Relaxed crystal structures

Zr6Mn7 (C2/m), relaxed in r2SCAN:
{"group": "C2/m", "cell": {"a": 9.162, "b": 5.197, "c": 10.312, "beta": 107.84}, "sites": [["Zr", "4i", 0.1678, 0, 0.5022], ["Zr", "4i", 0.3495, 0, 0.0486], ["Zr", "4i", 0.4507, 0, 0.3558], ["Mn", "2a", 0, 0, 0], ["Mn", "4i", 0.0976, 0, 0.7794], ["Mn", "8j", 0.1544, 0.2506, 0.2218]]}

Zr3Mn3N (Fd-3m), relaxed in r2SCAN:
{"group": "Fd-3m", "origin": 2, "cell": {"a": 12.162}, "sites": [["Zr", "48f", 0.3109, 0.125, 0.125], ["Mn", "32e", 0.2964, 0.2964, 0.2964], ["Mn", "16d", 0.5, 0.5, 0.5], ["N", "16c", 0, 0, 0]]}

Zr2Mn3Si (P63/mmc), relaxed in r2SCAN:
{"group": "P6_3/mmc", "cell": {"a": 5.235, "c": 8.217}, "sites": [["Zr", "4f", "1/3", "2/3", 0.055], ["Mn", "6h", 0.8309, 0.6618, 0.25], ["Si", "2a", 0, 0, 0]]}

Zr2Mn3Al (R-3m), relaxed in r2SCAN:
{"group": "R-3m", "cell": {"a": 5.226, "c": 12.893}, "sites": [["Zr", "6c", 0, 0, 0.3793], ["Mn", "9d", 0.5, 0, 0.5], ["Al", "3a", 0, 0, 0]]}

Hf2Zr2Mn3 (P6/mmm), relaxed in r2SCAN:
{"group": "P6/mmm", "cell": {"a": 5.201, "c": 5.584}, "sites": [["Zr", "2c", "1/3", "2/3", 0], ["Hf", "2e", 0, 0, 0.2481], ["Mn", "3g", 0.5, 0, 0.5]]}

Zr2Ta2Mn3 (P6/mmm), relaxed in r2SCAN:
{"group": "P6/mmm", "cell": {"a": 5.12, "c": 5.329}, "sites": [["Zr", "2c", "1/3", "2/3", 0], ["Ta", "2e", 0, 0, 0.2492], ["Mn", "3g", 0.5, 0, 0.5]]}

Zr2Nb2Mn3 (P6/mmm), relaxed in r2SCAN:
{"group": "P6/mmm", "cell": {"a": 5.175, "c": 5.273}, "sites": [["Zr", "2c", "1/3", "2/3", 0], ["Nb", "2e", 0, 0, 0.2464], ["Mn", "3g", 0.5, 0, 0.5]]}

Zr3TaMn3 (P6mm), relaxed in r2SCAN:
{"group": "P6mm", "cell": {"a": 5.201, "c": 5.439}, "sites": [["Zr", "2b", "1/3", "2/3", 0], ["Zr", "1a", 0, 0, 0.7413], ["Ta", "1a", 0, 0, 0.2385], ["Mn", "3c", 0.5, 0, 0.4836]]}

Zr2W2Mn3 (P6/mmm), relaxed in r2SCAN:
{"group": "P6/mmm", "cell": {"a": 5.017, "c": 5.201}, "sites": [["Zr", "2c", "1/3", "2/3", 0], ["W", "2e", 0, 0, 0.2453], ["Mn", "3g", 0.5, 0, 0.5]]}

Zr4Ta2Mn7 (R-3m), relaxed in r2SCAN:
{"group": "R-3m", "cell": {"a": 5.148, "c": 28.596}, "sites": [["Zr", "6c", 0, 0, 0.1663], ["Zr", "6c", 0, 0, 0.3521], ["Ta", "6c", 0, 0, 0.4533], ["Mn", "3a", 0, 0, 0], ["Mn", "18h", 0.8346, 0.1654, 0.2586]]}

Zr2Ta2Mn3 (I4/mmm), relaxed in r2SCAN:
{"group": "I4/mmm", "cell": {"a": 3.057, "c": 25.791}, "sites": [["Mn", "2a", 0, 0, 0], ["Ta", "4e", 0, 0, 0.4413], ["Mn", "4e", 0, 0, 0.1223], ["Zr", "4e", 0, 0, 0.3019]]}

Zr2Ta2Mn3 (P3m1), relaxed in r2SCAN:
{"group": "P3m1", "cell": {"a": 5.122, "c": 5.341}, "sites": [["Zr", "1b", "1/3", "2/3", 0], ["Ta", "1c", "2/3", "1/3", 0.0058], ["Zr", "1a", 0, 0, 0.745], ["Ta", "1a", 0, 0, 0.2386], ["Mn", "3d", 0.5015, 0.4985, 0.4859]]}
